Relaxed structures from a DFT study of Hf(OiPr)4 adsorbed on bare β-Mo2N(001)

They can include metastable forms and reference structures, such as a clean host or a free molecule. Learned potentials proposed many of the starting structures, and made any amorphous part.

A slab (C12H28HfMo64N32O4), relaxed in r2SCAN+rVV10 with the first 48 atoms held:
141
Lattice="12.0144 0 0 0 12.0144 0 0 0 30" pbc="T T F"
Mo 3.004 0 5
Mo 9.011 0 5
Mo 0 3.004 5
Mo 6.007 3.004 5
Mo 3.004 6.007 5
Mo 9.011 6.007 5
Mo 0 9.011 5
Mo 6.007 9.011 5
N 4.505 1.502 5.111
N 10.513 1.502 5.111
N 1.502 4.505 5.111
N 7.509 4.505 5.111
N 4.505 7.509 5.111
N 10.513 7.509 5.111
N 1.502 10.513 5.111
N 7.509 10.513 5.111
Mo 0 0 5.221
Mo 6.007 0 5.221
Mo 3.004 3.004 5.221
Mo 9.011 3.004 5.221
Mo 0 6.007 5.221
Mo 6.007 6.007 5.221
Mo 3.004 9.011 5.221
Mo 9.011 9.011 5.221
Mo 1.502 1.502 6.975
Mo 7.509 1.502 6.975
Mo 4.505 4.505 6.975
Mo 10.513 4.505 6.975
Mo 1.502 7.509 6.975
Mo 7.509 7.509 6.975
Mo 4.505 10.513 6.975
Mo 10.513 10.513 6.975
N 3.004 0 7.085
N 9.011 0 7.085
N 0 3.004 7.085
N 6.007 3.004 7.085
N 3.004 6.007 7.085
N 9.011 6.007 7.085
N 0 9.011 7.085
N 6.007 9.011 7.085
Mo 4.505 1.502 7.196
Mo 10.513 1.502 7.196
Mo 1.502 4.505 7.196
Mo 7.509 4.505 7.196
Mo 4.505 7.509 7.196
Mo 10.513 7.509 7.196
Mo 1.502 10.513 7.196
Mo 7.509 10.513 7.196
N 1.502 7.515 9.034
N 10.516 10.51 9.032
N 1.496 1.491 9.075
N 7.502 1.501 9.08
N 4.511 4.506 9.08
N 10.52 4.521 9.076
N 7.525 7.516 9.066
Mo 2.982 8.995 9.109
Mo 9.043 9.029 9.148
N 4.493 10.508 9.061
Mo 3.009 2.987 9.184
Mo 9.007 3.018 9.185
Mo 0.03 6.049 9.187
Mo 6.031 6.012 9.189
Mo 5.979 12.007 9.193
Mo 11.988 11.987 9.168
Mo 3.022 0.019 9.296
Mo 9.005 0.014 9.305
Mo 6.008 3.005 9.306
Mo 12.01 3.004 9.296
Mo 3.007 5.992 9.302
Mo 8.993 5.988 9.297
Mo 0 9.012 9.34
Mo 6.007 9.011 9.297
Mo 4.513 7.518 10.943
Mo 4.514 1.517 10.954
Mo 10.521 1.523 10.96
Mo 1.494 4.474 10.958
Mo 7.493 4.494 10.951
Mo 7.501 10.507 10.956
Mo 7.532 1.495 11.059
Mo 1.534 1.566 11.057
Mo 4.477 4.518 11.059
Mo 10.485 4.452 11.062
Mo 1.458 7.483 11.126
Mo 7.434 7.478 11.063
Mo 10.489 7.509 11.068
Mo 1.527 10.51 11.052
Mo 10.546 10.528 11.125
Mo 4.585 10.565 11.068
N 3.068 8.997 11.191
N 8.94 9.023 11.246
N 0.008 0.088 11.276
N 12.01 5.913 11.305
N 6.041 0.044 11.388
N 3.033 3.012 11.396
N 8.982 3.002 11.384
N 5.982 5.973 11.382
Hf 0.005 9.014 13.062
H 9.633 1.006 13.244
H 7.836 6.748 13.231
O 1.494 10.446 13.225
H 4.196 11.312 13.162
H 9.491 5.005 13.296
O 1.484 7.574 13.287
O 10.548 7.563 13.261
O 10.579 10.486 13.276
H 3.891 6.482 13.381
H 2.458 0.941 13.521
H 3.938 9.569 13.604
H 1.599 5.6 13.819
H 8.159 8.383 13.914
C 3.826 10.603 13.931
H 8.688 10.884 13.942
C 8.271 7.311 14.078
C 9.928 0.597 14.221
H 10.999 5.165 14.239
C 9.939 5.42 14.214
C 1.906 6.585 14.212
C 9.736 6.927 14.234
C 2.369 10.931 14.232
C 9.733 11.107 14.225
C 2.161 0.407 14.435
H 10.973 0.851 14.409
C 3.415 6.614 14.361
H 1.115 0.631 14.644
H 3.74 7.566 14.787
H 4.457 10.766 14.808
H 9.298 1.078 14.973
H 3.76 5.803 15.008
H 7.691 7.02 14.957
H 9.435 4.944 15.058
H 10.07 7.299 15.215
H 2.099 10.406 15.163
H 2.779 0.784 15.254
H 0.132 6.799 15.433
C 1.217 6.833 15.544
H 9.868 9.43 15.584
C 10.025 10.511 15.593
H 1.505 7.818 15.931
H 11.065 10.717 15.87
H 1.505 6.085 16.285
H 9.381 10.941 16.361

A slab (C12H28HfMo64N32O4), relaxed in r2SCAN+rVV10 with the first 48 atoms held:
141
Lattice="12.0144 0 0 0 12.0144 0 0 0 30" pbc="T T F"
Mo 3.004 0 5
Mo 9.011 0 5
Mo 0 3.004 5
Mo 6.007 3.004 5
Mo 3.004 6.007 5
Mo 9.011 6.007 5
Mo 0 9.011 5
Mo 6.007 9.011 5
N 4.505 1.502 5.111
N 10.513 1.502 5.111
N 1.502 4.505 5.111
N 7.509 4.505 5.111
N 4.505 7.509 5.111
N 10.513 7.509 5.111
N 1.502 10.513 5.111
N 7.509 10.513 5.111
Mo 0 0 5.221
Mo 6.007 0 5.221
Mo 3.004 3.004 5.221
Mo 9.011 3.004 5.221
Mo 0 6.007 5.221
Mo 6.007 6.007 5.221
Mo 3.004 9.011 5.221
Mo 9.011 9.011 5.221
Mo 1.502 1.502 6.975
Mo 7.509 1.502 6.975
Mo 4.505 4.505 6.975
Mo 10.513 4.505 6.975
Mo 1.502 7.509 6.975
Mo 7.509 7.509 6.975
Mo 4.505 10.513 6.975
Mo 10.513 10.513 6.975
N 3.004 0 7.085
N 9.011 0 7.085
N 0 3.004 7.085
N 6.007 3.004 7.085
N 3.004 6.007 7.085
N 9.011 6.007 7.085
N 0 9.011 7.085
N 6.007 9.011 7.085
Mo 4.505 1.502 7.196
Mo 10.513 1.502 7.196
Mo 1.502 4.505 7.196
Mo 7.509 4.505 7.196
Mo 4.505 7.509 7.196
Mo 10.513 7.509 7.196
Mo 1.502 10.513 7.196
Mo 7.509 10.513 7.196
N 10.511 4.505 9.034
N 7.511 7.507 9.039
N 1.506 1.5 9.077
N 7.515 1.514 9.064
Mo 9.033 3.028 9.13
N 4.515 4.512 9.072
N 1.489 7.503 9.07
N 4.505 10.518 9.079
N 10.506 10.499 9.076
Mo 6.015 0.022 9.19
Mo 3.016 3.01 9.187
Mo 6.024 6.034 9.159
Mo 11.985 5.976 9.167
Mo 2.991 9.012 9.184
Mo 8.985 8.988 9.178
Mo 12.013 11.998 9.183
Mo 0.014 2.993 9.301
Mo 5.986 2.982 9.296
Mo 3.005 6.011 9.292
Mo 9.014 6.011 9.34
Mo 0.018 9.029 9.299
Mo 5.998 9.024 9.308
Mo 3 12.012 9.305
Mo 9.003 12.013 9.296
Mo 10.504 1.486 10.948
Mo 4.492 1.497 10.958
Mo 1.518 4.509 10.969
Mo 7.509 4.489 11.05
Mo 4.499 7.501 10.965
Mo 1.499 10.522 10.956
Mo 7.513 10.524 10.968
Mo 7.459 1.436 11.066
Mo 1.479 1.509 11.056
Mo 4.444 4.469 11.054
Mo 10.524 4.533 11.123
Mo 1.575 7.54 11.05
Mo 7.527 7.5 11.133
Mo 10.524 7.52 11.072
Mo 4.503 10.498 11.057
Mo 10.532 10.591 11.06
N 9.023 2.928 11.223
N 0.081 6.023 11.263
N 5.94 6.003 11.258
N 9.012 9.087 11.287
N 0.025 0.011 11.397
N 2.994 2.966 11.384
N 3.009 9.043 11.387
N 5.964 11.989 11.381
H 6.626 1.885 13.139
Hf 9.02 5.992 13.065
H 1.188 3.846 13.192
O 7.565 4.525 13.21
H 4.839 8.104 13.238
O 10.478 4.536 13.29
O 7.564 7.449 13.304
O 10.502 7.435 13.257
H 0.816 8.712 13.326
H 6.468 9.941 13.366
H 11.494 2.083 13.575
H 0.863 5.543 13.7
H 10.485 9.41 13.8
H 8.272 2.102 13.854
C 7.203 2.263 14.003
C 0.797 4.497 13.997
H 5.204 6.504 13.956
H 5.816 3.9 14.066
C 5.274 7.582 14.108
C 6.902 3.744 14.184
C 10.871 8.445 14.18
C 11.375 4.1 14.302
C 6.719 8.019 14.292
C 0.366 8.529 14.311
C 6.864 9.531 14.306
H 7.911 9.827 14.398
C 11.243 2.602 14.51
H 0.768 7.6 14.723
H 10.227 2.329 14.796
H 6.867 1.676 14.862
H 1.442 4.326 14.862
H 4.666 7.868 14.969
H 0.656 9.358 14.962
H 6.293 9.974 15.126
H 11.078 4.616 15.231
H 11.932 2.252 15.283
H 7.061 7.628 15.264
H 9.139 8.092 15.43
C 10.225 8.142 15.523
C 7.339 4.239 15.555
H 8.415 4.078 15.682
H 7.123 5.307 15.658
H 10.597 7.183 15.901
H 10.466 8.91 16.26
H 6.822 3.711 16.358

A slab (C12H28HfMo64N32O4), relaxed in r2SCAN+rVV10 with the first 48 atoms held:
141
Lattice="12.0144 0 0 0 12.0144 0 0 0 30" pbc="T T F"
Mo 3.004 0 5
Mo 9.011 0 5
Mo 0 3.004 5
Mo 6.007 3.004 5
Mo 3.004 6.007 5
Mo 9.011 6.007 5
Mo 0 9.011 5
Mo 6.007 9.011 5
N 4.505 1.502 5.111
N 10.513 1.502 5.111
N 1.502 4.505 5.111
N 7.509 4.505 5.111
N 4.505 7.509 5.111
N 10.513 7.509 5.111
N 1.502 10.513 5.111
N 7.509 10.513 5.111
Mo 0 0 5.221
Mo 6.007 0 5.221
Mo 3.004 3.004 5.221
Mo 9.011 3.004 5.221
Mo 0 6.007 5.221
Mo 6.007 6.007 5.221
Mo 3.004 9.011 5.221
Mo 9.011 9.011 5.221
Mo 1.502 1.502 6.975
Mo 7.509 1.502 6.975
Mo 4.505 4.505 6.975
Mo 10.513 4.505 6.975
Mo 1.502 7.509 6.975
Mo 7.509 7.509 6.975
Mo 4.505 10.513 6.975
Mo 10.513 10.513 6.975
N 3.004 0 7.085
N 9.011 0 7.085
N 0 3.004 7.085
N 6.007 3.004 7.085
N 3.004 6.007 7.085
N 9.011 6.007 7.085
N 0 9.011 7.085
N 6.007 9.011 7.085
Mo 4.505 1.502 7.196
Mo 10.513 1.502 7.196
Mo 1.502 4.505 7.196
Mo 7.509 4.505 7.196
Mo 4.505 7.509 7.196
Mo 10.513 7.509 7.196
Mo 1.502 10.513 7.196
Mo 7.509 10.513 7.196
N 7.507 1.502 9.042
N 10.511 10.511 9.036
N 1.5 1.5 9.076
N 4.511 4.515 9.078
N 10.51 4.501 9.076
N 1.509 7.512 9.083
N 7.512 7.519 9.063
Mo 9.024 9.028 9.12
N 4.514 10.517 9.072
Mo 6.019 0.02 9.15
Mo 2.999 3.004 9.187
Mo 8.985 2.984 9.17
Mo 0.006 5.996 9.185
Mo 6.018 6.028 9.194
Mo 3.016 9.015 9.192
Mo 11.989 11.988 9.162
Mo 3.016 0.014 9.298
Mo 9.025 0.013 9.329
Mo 0.034 3.04 9.288
Mo 6.002 3.008 9.314
Mo 2.998 6.005 9.306
Mo 9.01 6.009 9.301
Mo 0.005 9.008 9.309
Mo 6 9.004 9.3
Mo 10.502 7.498 10.95
Mo 4.506 1.496 10.97
Mo 10.488 1.475 11.02
Mo 1.492 4.506 10.973
Mo 7.511 4.516 10.968
Mo 4.487 7.503 10.958
Mo 1.527 10.52 10.957
Mo 7.52 10.505 11.036
Mo 1.527 1.533 11.058
Mo 7.556 1.509 11.14
Mo 4.491 4.492 11.057
Mo 10.536 4.543 11.061
Mo 1.474 7.519 11.066
Mo 7.463 7.454 11.063
Mo 4.451 10.472 11.057
Mo 10.546 10.565 11.133
N 5.963 -0.001 11.247
N 9.028 8.957 11.214
N 0.062 0.028 11.288
N 9.034 3.059 11.299
N 2.995 3.022 11.383
N 0.013 6.011 11.388
N 5.965 5.987 11.379
N 2.988 8.981 11.396
H 4.928 2.305 13.231
H 6.653 7.931 13.167
O 7.595 10.549 13.19
O 7.549 1.436 13.267
H 6.672 4.048 13.288
O 10.511 10.505 13.257
H 1.237 10.752 13.315
Hf 9.054 12.007 13.296
H 11.68 8.869 13.604
H 5.711 10.017 13.776
H 5.154 0.745 14.076
C 5.328 1.821 14.139
C 7.056 8.375 14.095
C 11.437 9.823 14.101
C 6.754 9.865 14.109
H 10.614 3.17 14.155
C 7.099 3.621 14.21
H 8.174 3.812 14.227
H 8.129 8.193 14.16
C 6.811 2.131 14.263
C 0.697 10.629 14.267
H 0.465 11.631 14.633
H 11.989 2.259 14.775
O 9.762 0.786 14.925
H 6.548 7.857 14.912
H 4.762 2.227 14.981
H 6.631 4.143 15.048
H 1.383 10.133 14.957
C 11.077 2.786 15.069
H 7.169 1.747 15.229
H 9.882 8.942 15.308
C 10.786 9.539 15.443
C 6.929 10.465 15.494
H 6.713 11.535 15.477
H 11.348 3.63 15.707
C 10.13 1.836 15.785
H 7.953 10.324 15.849
H 10.523 10.476 15.938
H 9.223 2.394 16.065
H 11.469 8.98 16.086
H 6.251 9.991 16.206
H 11.665 0.721 16.809
C 10.748 1.264 17.052
H 10.057 0.573 17.536
H 10.995 2.06 17.757

The free adsorbate (C12H28HfO4), relaxed in r2SCAN+rVV10:
45
C12H28HfO4
Hf -0.239 -0.21 0.012
C 3.16 1.734 0.719
C 1.974 1.607 1.662
C 1.339 2.954 1.966
O 1.014 0.749 1.101
H 3.937 2.367 1.151
H 2.837 2.178 -0.226
H 3.588 0.753 0.511
H 2.315 1.156 2.604
H 1.001 3.423 1.038
H 2.053 3.622 2.451
H 0.478 2.829 2.624
C -2.524 2.811 -0.356
C -1.865 2.154 -1.559
C -0.896 3.091 -2.261
O -1.185 0.991 -1.156
H -3.198 2.11 0.139
H -3.096 3.692 -0.653
H -1.759 3.121 0.362
H -2.646 1.852 -2.271
H -0.424 2.587 -3.105
H -0.114 3.405 -1.565
H -1.41 3.981 -2.63
C -3.692 -1.892 0.73
C -2.446 -2.041 1.589
C -1.87 -3.447 1.518
O -1.474 -1.112 1.182
H -3.456 -2.119 -0.312
H -4.07 -0.87 0.782
H -4.48 -2.571 1.062
H -2.705 -1.816 2.633
H -1.596 -3.683 0.487
H -0.977 -3.523 2.139
H -2.596 -4.186 1.863
C 2.34 -2.952 -0.166
C 1.695 -2.404 -1.429
C 2.705 -1.722 -2.338
O 0.677 -1.494 -1.091
H 1.59 -3.426 0.47
H 2.804 -2.137 0.396
H 3.109 -3.689 -0.404
H 1.228 -3.233 -1.979
H 2.21 -1.321 -3.222
H 3.478 -2.424 -2.658
H 3.185 -0.897 -1.806

A slab (C12H28HfMo64N32O4), relaxed in rev-vdW-DF2 with the first 48 atoms held:
141
Lattice="12.0456 0 0 0 12.0456 0 0 0 30.078" pbc="T T F"
Mo 3.012 0 5.013
Mo 9.034 0 5.013
Mo 0 3.012 5.013
Mo 6.023 3.012 5.013
Mo 3.012 6.023 5.013
Mo 9.034 6.023 5.013
Mo 0 9.034 5.013
Mo 6.023 9.034 5.013
N 4.517 1.506 5.124
N 10.54 1.506 5.124
N 1.506 4.517 5.124
N 7.529 4.517 5.124
N 4.517 7.529 5.124
N 10.54 7.529 5.124
N 1.506 10.54 5.124
N 7.529 10.54 5.124
Mo 0 0 5.235
Mo 6.023 0 5.235
Mo 3.012 3.012 5.235
Mo 9.034 3.012 5.235
Mo 0 6.023 5.235
Mo 6.023 6.023 5.235
Mo 3.012 9.034 5.235
Mo 9.034 9.034 5.235
Mo 1.506 1.506 6.993
Mo 7.529 1.506 6.993
Mo 4.517 4.517 6.993
Mo 10.54 4.517 6.993
Mo 1.506 7.529 6.993
Mo 7.529 7.529 6.993
Mo 4.517 10.54 6.993
Mo 10.54 10.54 6.993
N 3.012 0 7.103
N 9.034 0 7.103
N 0 3.012 7.103
N 6.023 3.012 7.103
N 3.012 6.023 7.103
N 9.034 6.023 7.103
N 0 9.034 7.103
N 6.023 9.034 7.103
Mo 4.517 1.506 7.215
Mo 10.54 1.506 7.215
Mo 1.506 4.517 7.215
Mo 7.529 4.517 7.215
Mo 4.517 7.529 7.215
Mo 10.54 7.529 7.215
Mo 1.506 10.54 7.215
Mo 7.529 10.54 7.215
N 1.502 1.495 9.092
N 7.527 1.508 9.102
N 4.517 4.515 9.103
N 10.545 4.53 9.094
N 1.502 7.534 9.065
N 7.541 7.534 9.094
N 4.507 10.537 9.096
N 10.545 10.537 9.063
Mo 6.008 0.002 9.204
Mo 3.011 2.995 9.207
Mo 9.034 3.026 9.205
Mo 6.036 6.022 9.205
Mo 0.018 6.055 9.193
Mo 2.985 9.016 9.188
Mo 9.068 9.054 9.194
Mo 12.027 12.019 9.175
Mo 3.02 0.008 9.313
Mo 9.025 0.006 9.322
Mo 6.022 3.011 9.323
Mo 12.044 3.011 9.315
Mo 3.018 6.015 9.325
Mo 9.023 6.012 9.312
Mo 6.021 9.03 9.314
Mo 0 9.034 9.359
Mo 4.529 1.514 10.992
Mo 10.545 1.524 10.99
Mo 1.502 4.498 10.998
Mo 7.514 4.502 10.989
Mo 4.536 7.535 10.995
Mo 7.503 10.537 10.996
Mo 7.535 1.488 11.09
Mo 1.541 1.569 11.091
Mo 4.504 4.526 11.091
Mo 10.514 4.46 11.089
Mo 7.473 7.501 11.09
Mo 10.528 7.516 11.106
Mo 1.511 10.554 11.1
Mo 4.579 10.567 11.088
Mo 1.503 7.537 11.166
Mo 10.537 10.532 11.163
N 12.039 0.075 11.274
N 0.007 5.949 11.301
N 3.087 9.033 11.294
N 8.955 9.041 11.303
N 6.031 0.027 11.408
N 3.042 3.026 11.404
N 9.004 3 11.395
N 6.012 5.994 11.396
Hf 12.036 9.035 13.119
H 2.366 1.112 13.288
H 9.636 4.921 13.296
H 7.915 6.633 13.281
O 1.474 7.587 13.326
O 10.569 7.564 13.301
O 1.447 10.507 13.272
O 10.587 10.52 13.328
H 9.583 0.947 13.359
H 3.933 6.526 13.362
H 4.051 11.398 13.456
H 1.677 5.624 13.909
H 8.615 10.743 13.872
H 0.701 0.892 13.967
C 1.771 0.716 14.142
H 8.142 8.221 14.113
H 11.196 5.147 14.176
C 10.116 5.345 14.206
C 8.331 7.141 14.179
C 1.968 6.637 14.267
C 9.824 6.84 14.28
C 9.623 11.019 14.253
C 2.066 11.274 14.304
C 9.711 0.489 14.358
C 3.486 6.71 14.357
H 3.754 9.908 14.415
C 3.561 10.988 14.364
H 3.808 7.701 14.713
H 10.685 0.796 14.769
H 8.911 0.885 15.003
H 2.089 1.286 15.029
H 3.876 5.94 15.041
H 7.785 6.734 15.044
H 9.676 4.812 15.065
H 4.025 11.482 15.232
H 10.173 7.202 15.269
H 1.606 10.938 15.259
H 9.759 9.272 15.548
H 0.227 6.83 15.563
C 1.323 6.902 15.624
C 9.85 10.365 15.613
H 1.597 7.91 15.979
H 10.856 10.621 15.988
H 9.114 10.723 16.349
H 1.668 6.175 16.374

A slab (C12H28HfMo64N32O4), relaxed in vdW-DF2 with the first 48 atoms held:
141
Lattice="12.3616 0 0 0 12.3616 0 0 0 30.867" pbc="T T F"
Mo 3.091 0 5.144
Mo 9.271 0 5.144
Mo 0 3.091 5.144
Mo 6.181 3.091 5.144
Mo 3.091 6.181 5.144
Mo 9.271 6.181 5.144
Mo 0 9.271 5.144
Mo 6.181 9.271 5.144
N 4.635 1.545 5.259
N 10.817 1.545 5.259
N 1.545 4.635 5.259
N 7.726 4.635 5.259
N 4.635 7.726 5.259
N 10.817 7.726 5.259
N 1.545 10.817 5.259
N 7.726 10.817 5.259
Mo 0 0 5.372
Mo 6.181 0 5.372
Mo 3.091 3.091 5.372
Mo 9.271 3.091 5.372
Mo 0 6.181 5.372
Mo 6.181 6.181 5.372
Mo 3.091 9.271 5.372
Mo 9.271 9.271 5.372
Mo 1.545 1.545 7.177
Mo 7.726 1.545 7.177
Mo 4.635 4.635 7.177
Mo 10.817 4.635 7.177
Mo 1.545 7.726 7.177
Mo 7.726 7.726 7.177
Mo 4.635 10.817 7.177
Mo 10.817 10.817 7.177
N 3.091 0 7.29
N 9.271 0 7.29
N 0 3.091 7.29
N 6.181 3.091 7.29
N 3.091 6.181 7.29
N 9.271 6.181 7.29
N 0 9.271 7.29
N 6.181 9.271 7.29
Mo 4.635 1.545 7.404
Mo 10.817 1.545 7.404
Mo 1.545 4.635 7.404
Mo 7.726 4.635 7.404
Mo 4.635 7.726 7.404
Mo 10.817 7.726 7.404
Mo 1.545 10.817 7.404
Mo 7.726 10.817 7.404
N 1.544 7.735 9.319
N 7.748 7.735 9.345
N 4.617 10.809 9.344
N 10.823 10.809 9.316
N 1.536 1.527 9.352
N 7.721 1.542 9.359
N 4.64 4.637 9.358
N 10.826 4.656 9.353
Mo 3.056 9.255 9.411
Mo 9.314 9.293 9.433
Mo 3.093 3.074 9.452
Mo 9.266 3.103 9.453
Mo 0.03 6.235 9.474
Mo 6.202 6.184 9.457
Mo 12.333 12.318 9.455
Mo 6.158 12.357 9.458
Mo 3.109 0.019 9.601
Mo 9.264 0.013 9.616
Mo 6.18 3.09 9.611
Mo 12.359 3.09 9.594
Mo 3.091 6.162 9.616
Mo 9.249 6.158 9.6
Mo 6.178 9.267 9.594
Mo 0 9.27 9.665
Mo 4.641 1.555 11.298
Mo 10.828 1.575 11.294
Mo 1.535 4.598 11.301
Mo 7.714 4.623 11.295
Mo 4.644 7.747 11.287
Mo 7.716 10.8 11.298
Mo 7.743 1.53 11.401
Mo 1.589 1.619 11.392
Mo 4.612 4.643 11.4
Mo 10.779 4.567 11.392
Mo 7.625 7.672 11.39
Mo 10.78 7.721 11.433
Mo 1.578 10.815 11.425
Mo 4.74 10.874 11.391
Mo 1.495 7.695 11.488
N 3.171 9.265 11.547
Mo 10.852 10.835 11.486
N 0.007 0.104 11.607
N 12.353 6.069 11.635
N 9.184 9.275 11.575
N 6.212 0.045 11.725
N 3.127 3.099 11.726
N 9.234 3.084 11.714
N 6.148 6.136 11.717
Hf 12.354 9.269 13.502
O 1.5 7.79 13.726
O 10.855 7.788 13.719
O 1.497 10.735 13.682
O 10.89 10.785 13.718
H 9.944 0.972 13.781
H 3.855 6.473 13.803
H 8.144 7.003 13.808
H 9.908 5.156 13.879
H 4.219 11.429 13.871
H 2.488 0.942 14.023
H 1.493 5.828 14.384
H 8.965 11.115 14.394
H 8.45 8.564 14.613
H 3.853 9.823 14.553
C 1.902 6.797 14.707
C 8.599 7.486 14.685
C 3.739 10.896 14.705
C 9.994 11.361 14.701
C 10.148 0.525 14.76
H 11.407 5.393 14.805
C 10.34 5.617 14.776
C 3.432 6.699 14.786
C 10.093 7.134 14.769
C 2.255 11.284 14.793
C 2.05 0.441 14.895
H 0.988 0.686 14.938
H 11.161 0.801 15.065
H 3.861 7.64 15.142
H 9.435 0.954 15.47
H 3.728 5.897 15.47
H 9.859 5.156 15.645
H 8.067 7.113 15.566
H 4.268 11.187 15.618
H 10.473 7.538 15.718
H 1.84 10.82 15.703
H 2.541 0.837 15.789
H 0.221 7.218 16.043
C 1.31 7.169 16.078
H 10.136 9.65 16.055
C 10.278 10.732 16.076
H 1.7 8.14 16.403
H 11.308 10.948 16.383
H 1.587 6.426 16.831
H 9.608 11.144 16.835
